Relaxed structures from a DFT study of an O vacancy near the interface of amorphous Al2O3 on amorphous In3GaZn2O8

They can include metastable forms and reference structures, such as a clean host or a free molecule. Learned potentials proposed many of the starting structures, and made any amorphous part.

A reaction's end (Al52Ga10H2In30O157Zn20), relaxed in r2SCAN:
271
Lattice="11 0 0 0 11 0 0 0 26.1985" pbc="T T T"
O 7.585 9.449 0.222
O 0.363 10.062 0.223
In 8.267 3.496 0.452
In 2.595 3.76 0.62
O 5.581 7.17 0.621
Zn 6.973 0.189 0.794
Zn 3.598 0.345 0.763
O 9.265 5.178 1.02
Ga 5.776 5.288 1.02
O 6.034 3.187 1.115
In 3.516 7.48 1.142
In 9.424 9.089 1.095
O 1.351 7.724 1.175
O 3.904 5.227 1.412
In 0.142 6.013 1.429
Zn 0.073 2.514 1.635
O 3.292 9.69 1.741
O 9.218 2.293 1.84
O 3.316 2.043 1.873
Zn 1.368 9.712 1.979
O 1.099 4.057 2.26
O 5.878 0.048 2.417
O 9.475 7.487 2.448
O 0.877 0.864 2.523
O 8.854 10.521 2.551
In 5.441 2.045 2.701
O 6.563 5.596 2.738
Zn 8.498 5.723 2.735
O 4.053 7.327 3.193
Ga 10.354 0.153 3.399
Zn 4.17 4.973 3.364
Ga 2.369 1.615 3.455
O 0.254 9.488 3.631
In 4.292 9.508 3.6
Zn 8.939 2.725 3.711
O 0.651 6.566 3.659
O 7.222 1.925 3.99
O 9.561 4.537 4.046
O 4.724 3.306 4.087
Ga 10.239 7.762 4.127
O 6.159 8.931 4.229
In 7.265 10.712 4.192
O 3.395 0.331 4.306
In 0.741 4.526 4.338
Zn 2.455 7.09 4.336
In 6.256 6.874 4.506
O 10.021 1.352 4.713
O 2.867 5.253 4.735
O 1.705 2.634 4.84
O 8.463 7.055 5.016
O 2.923 8.743 5.274
Zn 1.172 9.508 5.405
In 6.147 2.782 5.615
O 6.701 4.901 5.638
O 8.688 10.014 5.64
O 6.11 0.444 5.93
O 10.799 8.116 5.895
In 8.801 5.155 5.99
Zn 4.121 0.586 6.081
O 5.13 6.945 6.305
Zn 1.035 1.773 6.439
In 2.84 4.127 6.484
O 0.836 4.92 6.453
In 9.555 0.566 6.642
O 4.297 2.493 6.602
H 7.478 2.613 6.913
In 8.786 8.322 6.883
O 0.723 10.737 6.858
H 9.306 3.871 6.984
Zn 0.418 6.634 7.096
In 3.892 8.3 7.17
Zn 5.775 5.427 7.299
O 10.405 2.232 7.411
O 9.477 6.509 7.713
O 4.171 10.362 7.66
O 2.02 2.66 7.865
O 1.782 7.884 7.888
In 6.374 10.765 7.941
O 7.076 8.732 8.005
O 4.075 4.758 8.157
Ga 0.866 9.52 8.265
O 8.341 0.521 8.365
In 3.963 2.509 8.713
In 7.764 2.728 8.769
O 10.112 9.194 8.835
O 5.904 1.673 8.907
O 6.799 4.804 8.87
In 0.308 3.003 9.136
Zn 8.619 5.566 9.188
O 4.343 8.065 9.287
O 9.365 3.811 9.729
Zn 2.264 7.538 9.838
O 1.782 9.699 9.857
In 3.933 10.136 9.909
In 6.531 8.179 9.957
O 3.255 1.102 10.101
In 4.806 5.194 10.094
In 9.171 0.026 10.225
O 6.069 10.231 10.196
O 10.8 1.266 10.281
Ga 10.112 8.023 10.335
O 1.788 3.727 10.412
O 8.467 7.16 10.393
O 0.515 6.914 10.618
Zn 1.454 0.451 10.694
O 4.619 3.242 10.718
Zn 5.922 1.605 10.911
O 7.912 1.647 10.864
O 3.175 6.316 11.07
O 5.993 6.487 11.177
O 9.792 9.473 11.539
Ga 2.979 2.726 11.563
In 1.406 5.296 11.845
In 9.163 2.948 11.861
O 3.705 9.534 12.026
Zn 7.856 6.362 12.135
O 2.044 1.292 12.343
In 4.459 7.478 12.311
O 10.792 3.998 12.419
O 7.903 4.514 12.61
O 5.278 1.229 12.692
O 6.228 8.578 12.665
O 2.886 4.067 12.842
Zn 5.496 10.349 12.802
O 9.968 1.378 13.283
Ga 9.889 8.93 13.312
O 8.67 7.529 13.509
Ga 0.782 1.427 13.618
O 0.6 8.368 13.73
In 2.424 9.471 13.655
O 0.884 5.651 14.014
O 3.371 7.53 14.015
Al 10.921 4.216 14.145
Ga 5.859 2.045 14.207
O 5.648 3.889 14.265
Al 7.494 4.204 14.298
Zn 3.812 4.475 14.371
O 7.672 2.401 14.468
In 7.104 8.494 14.578
O 1.27 10.943 14.595
O 0.894 2.877 14.736
O 6.328 10.445 14.676
O 9.38 9.903 14.825
Al 0.732 7.078 14.945
O 9.413 4.487 15.034
In 9.111 1.06 15.211
O 7.249 5.694 15.363
O 3.039 9.388 15.726
O 5.22 1.562 15.934
O 4.02 5.763 15.904
O 10.19 7.244 15.858
Al 3.613 7.636 15.858
O 5.593 7.677 15.941
Al 8.942 5.97 15.953
O 1.895 6.884 16.225
Al 6.122 0.056 16.294
O 2.981 3.519 16.284
Al 9.744 8.947 16.316
Al 1.794 10.523 16.281
Al 5.737 5.847 16.395
Al 1.202 2.639 16.494
O 8.058 8.443 16.625
O 10.363 2.054 16.688
Al 2.351 5.191 16.694
O 7.807 0.384 16.795
O 2.033 1.143 16.89
Al 4.514 2.864 16.958
O 0.623 4.312 17.042
O 0.26 9.716 16.95
O 5.707 4.178 17.229
Al 9.755 3.579 17.389
O 5.474 9.842 17.399
O 8.865 5.164 17.534
Al 6.512 8.272 17.491
O 8.015 2.883 17.822
O 3.831 7.754 17.866
O 6.589 6.41 17.969
Al 7.241 4.457 18.113
O 2.569 10.261 18.228
Al 7.895 1.228 18.345
O 2.528 5.306 18.449
Al 4.065 9.407 18.354
O 4.185 2.035 18.461
Al 2.521 1.141 18.721
Al 0.812 9.624 18.685
O 1.41 2.583 18.823
Al 2.687 6.966 18.954
Al 1.085 4.38 19.083
O 6.448 0.615 19.169
O 10.171 3.501 19.185
O 1.307 8.006 19.172
O 6.803 8.56 19.246
O 10.13 9.103 19.29
O 9.306 0.896 19.371
Al 10.863 1.865 19.546
O 0.017 5.765 19.451
O 0.763 0.216 19.568
Al 7.188 6.829 19.691
O 7.476 4.754 19.869
Al 10.64 7.449 19.921
Al 5.055 1.564 19.974
Al 9.409 5.051 19.956
O 8.898 6.823 20.042
O 4.508 9.379 20.145
Al 6.358 10.012 20.293
Al 9.459 10.37 20.275
O 3.324 0.903 20.414
O 3.408 6.8 20.553
O 1.818 4.33 20.904
O 5.909 6.413 20.873
O 5.902 2.848 20.971
O 7.948 10.234 21.077
O 0.415 1.916 21.285
Al 6.12 4.655 21.312
Al 4.805 7.788 21.302
O 5.543 0.384 21.39
Al 0.934 0.202 21.468
Al 3.771 10.501 21.488
O 9.815 4.652 21.637
Al 2.926 5.511 21.646
O 0.131 7.439 21.634
O 2.057 9.832 21.553
O 10.39 10.419 21.752
O 6.15 8.804 21.973
Al 1.359 3.106 22.088
O 4.349 4.589 22.202
Al 6.503 1.682 22.3
Al 1.682 8.162 22.4
Al 0.096 5.762 22.53
O 3.605 8.278 22.596
O 8.165 2.284 22.688
Al 7.542 9.581 22.664
O 7.168 4.855 22.819
O 1.872 6.311 22.814
O 2.753 2.423 23.005
Al 8.797 4.081 22.971
O 0.619 4.048 23.332
O 3.958 10.919 23.304
O 0.996 0.423 23.436
Al 10.442 10.009 23.448
Al 4.139 3.406 23.506
O 8.968 8.908 23.484
O 7.01 0.087 23.568
O 5.587 2.392 23.684
O 9.822 5.889 23.793
Al 2.627 0.869 23.879
O 0.732 8.807 23.877
O 4.986 6.429 24.093
Al 6.54 5.76 24.225
Al 4.119 7.896 24.223
Al 8.549 1.514 24.269
Al 5.394 10.795 24.348
Al 9.24 7.384 24.43
O 9.824 0.321 24.592
O 9.317 3.358 24.603
O 7.538 7.113 24.827
O 5.365 9.092 24.817
Al 0.045 3.866 24.964
O 4.021 3.397 25.289
Al 0.514 0.616 25.392
O 2.809 8.043 25.372
O 2.33 0.648 25.558
Al 5.696 2.577 25.576
O 6.61 4.612 25.569
Al 1.015 8.403 25.641
O 7.479 1.764 25.676
O 5.187 0.759 25.832
O 10.256 7.761 25.821
Al 6.539 8.206 25.811
O 0.414 2.345 25.872
O 1.027 4.959 25.947

A reaction's end (Al52Ga10H2In30O157Zn20), relaxed in r2SCAN:
271
Lattice="11 0 0 0 11 0 0 0 26.1985" pbc="T T T"
O 7.512 9.483 0.227
O 0.33 10.082 0.19
In 8.229 3.515 0.403
In 2.549 3.766 0.611
O 5.539 7.161 0.629
Zn 6.905 0.236 0.83
Zn 3.585 0.368 0.777
O 9.225 5.2 0.951
Ga 5.712 5.265 1.039
In 9.378 9.135 1.043
In 3.466 7.475 1.111
O 5.961 3.199 1.153
O 1.311 7.752 1.152
O 3.838 5.231 1.425
In 0.087 6.047 1.386
Zn 0.032 2.479 1.589
O 3.258 9.689 1.723
O 9.173 2.27 1.752
O 3.284 2.068 1.914
Zn 1.323 9.713 1.951
O 1.045 4.017 2.232
O 5.813 0.154 2.444
O 9.409 7.529 2.392
O 0.834 0.842 2.522
O 8.813 10.548 2.53
Zn 8.448 5.761 2.643
O 6.524 5.615 2.747
In 5.314 2.171 2.82
O 3.929 7.28 3.193
Ga 10.304 0.144 3.412
Zn 4.066 5.186 3.426
Ga 2.309 1.567 3.452
Zn 8.853 2.737 3.584
O 0.547 6.549 3.593
O 0.215 9.487 3.631
In 4.246 9.502 3.571
O 9.449 4.53 3.947
O 7.146 1.984 3.964
Ga 10.174 7.795 4.082
In 7.248 10.715 4.144
O 6.111 8.952 4.207
O 3.464 0.379 4.292
O 4.688 3.553 4.27
In 0.656 4.474 4.263
Zn 2.287 7.162 4.307
In 6.322 6.903 4.488
O 9.973 1.431 4.657
O 2.606 5.319 4.847
O 1.741 2.608 4.876
O 8.465 7.132 4.972
O 2.896 8.764 5.263
Zn 1.126 9.494 5.413
O 8.77 10.015 5.547
In 6.309 2.753 5.709
O 6.922 4.816 5.763
In 8.945 5.236 5.901
O 10.812 8.054 5.883
O 6.282 0.471 5.965
Zn 4.259 0.45 6.052
In 3.193 3.913 6.187
O 5.162 6.841 6.235
O 0.026 4.797 6.272
Zn 1.295 1.596 6.51
In 9.561 0.632 6.554
O 4.459 2.32 6.638
H 10.617 3.299 6.765
H 7.842 2.77 6.931
In 8.827 8.349 6.879
O 0.672 10.752 6.877
Zn 0.386 6.538 7.087
In 3.91 8.204 7.126
O 10.504 2.435 7.263
Zn 5.894 5.437 7.334
O 4.265 10.267 7.612
O 9.368 6.409 7.665
O 2.08 2.82 7.758
O 1.755 7.758 7.853
O 7.124 8.729 8.001
In 6.449 10.752 7.973
O 4.184 4.675 8.075
Ga 0.865 9.435 8.247
O 8.454 0.577 8.311
In 3.995 2.524 8.723
In 7.785 2.731 8.839
O 10.117 9.109 8.817
O 5.963 1.669 8.895
O 6.852 4.769 8.931
In 0.405 3.035 9.181
O 4.381 7.992 9.246
Zn 8.642 5.56 9.264
O 9.448 3.793 9.713
Zn 2.288 7.47 9.811
O 1.823 9.614 9.812
In 3.967 10.072 9.855
O 3.296 1.053 10.027
O 10.927 1.153 9.987
In 6.568 8.162 9.957
In 4.834 5.18 10.066
In 9.238 0.004 10.199
O 6.097 10.23 10.189
O 1.889 3.716 10.417
O 8.507 7.153 10.425
Ga 10.16 7.997 10.371
O 0.54 6.848 10.612
Zn 1.523 0.386 10.653
O 4.665 3.216 10.725
Zn 5.953 1.531 10.899
O 7.971 1.627 10.851
O 3.207 6.279 11.067
O 6.018 6.466 11.183
O 9.887 9.474 11.543
Ga 3.047 2.704 11.591
In 9.139 2.953 11.918
In 1.444 5.276 11.866
O 3.716 9.516 12.003
Zn 7.848 6.38 12.162
O 2.044 1.278 12.289
In 4.481 7.459 12.303
O 10.822 3.958 12.414
O 7.911 4.524 12.623
O 5.268 1.224 12.682
O 6.244 8.573 12.664
Zn 5.482 10.335 12.798
O 2.901 4.031 12.873
O 9.987 1.352 13.25
Ga 9.91 8.931 13.318
O 8.685 7.536 13.524
Ga 0.804 1.414 13.594
In 2.435 9.443 13.639
O 0.611 8.35 13.746
O 0.889 5.634 14.022
O 3.388 7.51 14.008
Al 10.931 4.197 14.146
Ga 5.869 2.027 14.198
O 5.663 3.871 14.272
Al 7.495 4.197 14.306
O 7.692 2.386 14.427
Zn 3.834 4.474 14.384
In 7.111 8.504 14.579
O 1.291 10.933 14.571
O 0.894 2.85 14.732
O 6.325 10.454 14.667
O 9.39 9.903 14.829
O 9.418 4.474 15.033
Al 0.731 7.063 14.955
In 9.126 1.049 15.2
O 7.253 5.684 15.367
O 3.045 9.377 15.716
O 5.226 1.563 15.928
O 4.026 5.757 15.908
O 10.191 7.235 15.869
Al 3.618 7.628 15.852
O 5.598 7.674 15.937
Al 8.946 5.96 15.953
O 1.901 6.875 16.225
Al 6.121 0.054 16.29
O 2.98 3.513 16.281
Al 9.746 8.942 16.319
Al 1.798 10.513 16.264
Al 5.742 5.848 16.398
Al 1.202 2.629 16.493
O 8.057 8.45 16.625
O 10.36 2.046 16.683
Al 2.35 5.181 16.691
O 7.806 0.385 16.785
O 2.031 1.131 16.878
O 0.264 9.713 16.939
Al 4.514 2.86 16.953
O 0.618 4.306 17.026
O 5.704 4.175 17.23
Al 9.752 3.574 17.381
O 5.471 9.841 17.391
O 8.863 5.158 17.534
Al 6.511 8.272 17.487
O 8.011 2.88 17.813
O 3.83 7.749 17.86
O 6.588 6.41 17.966
Al 7.237 4.451 18.113
O 2.565 10.255 18.221
Al 7.888 1.225 18.337
Al 4.06 9.403 18.344
O 2.519 5.3 18.445
O 4.175 2.028 18.45
Al 2.512 1.133 18.711
Al 0.808 9.625 18.676
O 1.401 2.578 18.803
Al 2.676 6.964 18.94
Al 1.075 4.376 19.078
O 6.439 0.617 19.162
O 10.166 3.498 19.177
O 1.295 8.004 19.159
O 6.793 8.561 19.243
O 10.12 9.104 19.275
O 9.296 0.892 19.363
O 0.007 5.762 19.442
Al 10.854 1.86 19.534
O 0.757 0.216 19.558
Al 7.177 6.829 19.687
O 7.464 4.752 19.867
Al 9.398 5.05 19.943
Al 10.629 7.448 19.905
Al 5.04 1.564 19.964
O 8.888 6.823 20.026
O 4.496 9.381 20.137
Al 6.343 10.015 20.285
Al 9.443 10.365 20.266
O 3.311 0.902 20.406
O 3.393 6.801 20.541
O 1.804 4.325 20.892
O 5.894 6.417 20.864
O 5.872 2.856 20.959
O 7.933 10.232 21.072
O 0.401 1.917 21.274
Al 6.096 4.66 21.307
Al 4.787 7.79 21.29
O 5.528 0.387 21.383
Al 0.919 0.205 21.464
O 2.04 9.836 21.543
Al 3.755 10.502 21.483
O 9.79 4.654 21.628
Al 2.904 5.515 21.633
O 0.108 7.444 21.62
O 10.375 10.419 21.741
O 6.127 8.807 21.968
Al 1.339 3.109 22.081
O 4.327 4.598 22.196
Al 6.463 1.697 22.293
Al 1.659 8.167 22.384
Al 0.071 5.768 22.52
O 3.585 8.282 22.58
O 8.128 2.283 22.673
Al 7.514 9.586 22.659
O 7.14 4.859 22.817
O 1.849 6.317 22.797
O 2.732 2.429 22.996
Al 8.764 4.071 22.951
O 0.599 4.058 23.318
O 3.94 10.923 23.298
O 0.983 0.432 23.434
Al 10.406 10.005 23.435
Al 4.11 3.419 23.503
O 8.934 8.904 23.476
O 6.989 0.092 23.572
O 5.552 2.4 23.68
O 9.802 5.894 23.785
Al 2.617 0.88 23.881
O 0.705 8.816 23.854
O 4.956 6.43 24.09
Al 6.506 5.756 24.23
Al 4.091 7.899 24.207
Al 8.488 1.494 24.254
Al 9.202 7.38 24.422
Al 5.37 10.797 24.354
O 9.789 0.326 24.565
O 9.284 3.362 24.581
O 7.505 7.109 24.841
O 5.331 9.091 24.813
Al 0.007 3.885 24.944
O 3.979 3.406 25.285
O 2.771 8.043 25.345
Al 0.491 0.629 25.353
O 2.311 0.665 25.562
Al 5.652 2.592 25.587
O 6.548 4.593 25.565
Al 0.983 8.419 25.615
O 7.424 1.784 25.661
O 5.148 0.77 25.825
O 0.392 2.357 25.837
O 10.225 7.778 25.798
Al 6.496 8.208 25.822
O 0.988 4.975 25.935

A reaction's end (Al52Ga10H2In30O157Zn20), relaxed in r2SCAN:
271
Lattice="11 0 0 0 11 0 0 0 26.1985" pbc="T T T"
O 7.538 9.459 0.23
O 0.334 10.055 0.197
In 8.242 3.51 0.404
In 2.567 3.741 0.625
O 5.55 7.154 0.629
Zn 6.913 0.206 0.8
Zn 3.597 0.317 0.764
O 9.237 5.172 1.03
Ga 5.745 5.269 1.041
O 5.983 3.182 1.125
In 3.466 7.443 1.096
O 1.307 7.719 1.143
In 9.382 9.072 1.083
O 3.87 5.203 1.411
In 0.106 6.014 1.41
Zn 0.036 2.465 1.604
O 3.272 9.652 1.72
O 9.176 2.263 1.752
O 3.29 2.023 1.897
Zn 1.343 9.695 1.945
O 1.051 4.008 2.247
O 5.794 0.071 2.408
O 0.842 0.824 2.501
O 9.425 7.488 2.455
O 8.836 10.503 2.55
In 5.345 2.098 2.747
O 6.547 5.59 2.761
Zn 8.491 5.688 2.751
O 3.909 7.253 3.156
Ga 10.332 0.106 3.424
Ga 2.313 1.541 3.445
Zn 4.143 5.149 3.41
Zn 8.861 2.704 3.597
O 0.586 6.528 3.612
In 4.288 9.426 3.563
O 0.263 9.465 3.621
O 7.158 1.884 3.907
O 9.47 4.473 4.07
Ga 10.218 7.751 4.139
O 6.182 8.822 4.084
In 7.235 10.637 4.132
O 4.728 3.465 4.17
O 3.367 0.268 4.28
In 0.678 4.463 4.3
Zn 2.326 7.116 4.318
O 10.043 1.432 4.617
In 6.447 6.818 4.583
O 2.716 5.277 4.806
O 1.75 2.601 4.853
O 8.563 7.059 5.079
O 2.965 8.698 5.274
Zn 1.222 9.535 5.378
In 6.262 2.754 5.604
O 8.757 10.078 5.596
O 6.9 4.83 5.714
O 6.119 0.284 5.872
O 10.863 8.142 5.892
Zn 4.154 0.443 6.038
In 9.06 5.095 6.112
In 3.092 3.908 6.24
O 0.246 4.946 6.294
O 5.226 6.886 6.292
In 9.297 0.856 6.507
Zn 1.074 1.685 6.478
H 7.755 2.188 6.55
O 4.435 2.328 6.583
O 0.915 10.737 6.848
In 8.889 8.399 6.913
Zn 0.466 6.646 7.087
In 3.951 8.226 7.154
Zn 5.904 5.391 7.318
O 10.462 2.274 7.37
H 8.645 3.938 7.474
O 4.221 10.292 7.652
O 2.08 2.796 7.753
O 9.487 6.525 7.757
O 1.824 7.833 7.886
In 6.411 10.78 7.936
O 7.153 8.763 8.019
O 4.165 4.693 8.057
Ga 0.925 9.522 8.226
O 8.375 0.557 8.383
In 4.004 2.534 8.686
O 6.003 1.762 8.831
In 7.861 2.793 8.816
O 10.175 9.186 8.814
O 6.801 4.852 8.984
In 0.353 3.043 9.096
Zn 8.65 5.589 9.25
O 4.412 8.018 9.269
O 9.466 3.868 9.838
Zn 2.271 7.527 9.841
O 1.82 9.668 9.841
In 3.955 10.107 9.87
O 3.294 1.091 10.019
In 6.571 8.202 9.966
In 4.835 5.213 10.052
In 9.246 0.059 10.206
O 10.883 1.277 10.215
O 6.074 10.275 10.169
Ga 10.15 8.042 10.332
O 1.823 3.737 10.392
O 8.494 7.203 10.423
O 0.532 6.912 10.637
Zn 1.515 0.45 10.659
O 4.644 3.247 10.693
Zn 5.971 1.609 10.864
O 7.966 1.677 10.861
O 3.198 6.309 11.051
O 6.015 6.496 11.194
Ga 3.016 2.751 11.546
O 9.846 9.503 11.527
In 9.203 2.977 11.895
In 1.423 5.294 11.853
O 3.723 9.536 12
Zn 7.866 6.383 12.148
O 2.09 1.306 12.308
In 4.487 7.48 12.296
O 10.847 3.991 12.474
O 7.959 4.545 12.649
O 6.255 8.613 12.633
O 5.314 1.252 12.655
O 2.913 4.077 12.835
Zn 5.505 10.372 12.769
O 10.009 1.38 13.268
Ga 9.913 8.952 13.301
O 8.688 7.558 13.509
Ga 0.828 1.448 13.593
In 2.444 9.468 13.632
O 0.615 8.373 13.729
O 0.923 5.656 14.048
O 3.396 7.538 13.998
Ga 5.886 2.043 14.186
Al 10.963 4.222 14.198
O 5.669 3.889 14.259
Al 7.501 4.207 14.313
Zn 3.833 4.477 14.369
O 7.702 2.406 14.453
In 7.119 8.528 14.559
O 1.301 10.95 14.561
O 6.33 10.47 14.657
O 0.929 2.864 14.751
O 9.394 9.92 14.816
Al 0.746 7.096 14.955
O 9.459 4.47 15.12
In 9.149 1.072 15.202
O 7.275 5.693 15.372
O 3.062 9.398 15.707
Al 3.633 7.648 15.842
O 5.239 1.579 15.917
O 4.035 5.777 15.889
O 10.204 7.259 15.865
O 5.612 7.69 15.919
Al 8.956 5.99 15.979
O 1.918 6.911 16.228
Al 6.135 0.072 16.28
O 3 3.535 16.279
Al 9.753 8.964 16.308
Al 1.812 10.53 16.252
Al 5.75 5.862 16.388
Al 1.227 2.643 16.515
O 8.069 8.454 16.613
O 10.384 2.056 16.695
Al 2.365 5.207 16.678
O 7.822 0.395 16.778
O 2.066 1.142 16.866
Al 4.53 2.875 16.944
O 0.276 9.732 16.925
O 0.637 4.333 17.015
O 5.715 4.193 17.222
Al 9.764 3.609 17.336
O 5.485 9.857 17.382
Al 6.521 8.286 17.476
O 8.875 5.195 17.567
O 8.025 2.903 17.787
O 3.85 7.763 17.854
O 6.591 6.428 17.959
Al 7.245 4.468 18.108
O 2.579 10.266 18.215
Al 7.903 1.249 18.322
Al 4.076 9.417 18.336
O 4.194 2.044 18.444
O 2.533 5.318 18.434
Al 2.532 1.144 18.7
Al 0.82 9.639 18.663
O 1.417 2.592 18.77
Al 2.689 6.98 18.93
O 10.185 3.517 19.149
Al 1.083 4.394 19.059
O 6.456 0.636 19.152
O 1.308 8.021 19.152
O 6.803 8.576 19.234
O 10.13 9.119 19.26
O 9.306 0.91 19.353
O 0.023 5.782 19.436
O 0.769 0.231 19.541
Al 10.865 1.876 19.506
Al 7.185 6.844 19.682
O 7.468 4.765 19.862
Al 9.409 5.064 19.917
Al 10.638 7.465 19.897
Al 5.058 1.581 19.957
O 8.897 6.837 20.021
O 4.507 9.395 20.131
Al 6.355 10.032 20.273
Al 9.453 10.381 20.251
O 3.324 0.92 20.396
O 3.403 6.812 20.534
O 1.815 4.33 20.879
O 5.905 6.43 20.864
O 5.89 2.867 20.959
O 7.944 10.242 21.061
O 0.416 1.927 21.251
Al 6.112 4.671 21.303
Al 4.794 7.802 21.285
Al 0.929 0.214 21.445
O 5.542 0.401 21.373
O 2.054 9.847 21.536
Al 3.767 10.521 21.468
O 9.803 4.66 21.606
Al 2.914 5.521 21.621
O 0.116 7.459 21.613
O 10.386 10.428 21.727
O 6.133 8.82 21.965
Al 1.348 3.116 22.069
O 4.334 4.603 22.192
Al 6.484 1.706 22.29
Al 1.669 8.173 22.378
Al 0.073 5.776 22.501
O 3.59 8.277 22.581
Al 7.527 9.594 22.646
O 8.147 2.298 22.679
O 7.153 4.867 22.817
O 1.85 6.317 22.785
O 2.736 2.431 22.994
Al 8.792 4.104 22.956
O 0.6 4.057 23.311
O 3.951 10.928 23.284
O 0.987 0.432 23.423
Al 10.422 10.014 23.422
Al 4.117 3.421 23.498
O 8.947 8.913 23.463
O 6.996 0.093 23.561
O 5.564 2.407 23.674
O 9.785 5.898 23.754
Al 2.62 0.875 23.872
O 0.709 8.814 23.854
O 4.959 6.421 24.1
Al 6.515 5.759 24.227
Al 4.095 7.892 24.207
Al 8.516 1.507 24.253
Al 5.379 10.789 24.336
Al 9.204 7.388 24.405
O 9.805 0.326 24.565
O 9.309 3.367 24.592
O 7.509 7.119 24.827
O 5.333 9.088 24.816
Al 0.042 3.851 24.946
O 3.988 3.39 25.283
O 2.771 8.028 25.342
Al 0.504 0.604 25.364
O 2.325 0.626 25.551
Al 5.664 2.576 25.573
O 6.582 4.611 25.573
Al 0.978 8.402 25.615
O 7.44 1.776 25.652
O 5.162 0.756 25.815
O 0.422 2.333 25.848
O 10.218 7.759 25.798
Al 6.502 8.202 25.82
O 1.003 4.949 25.944
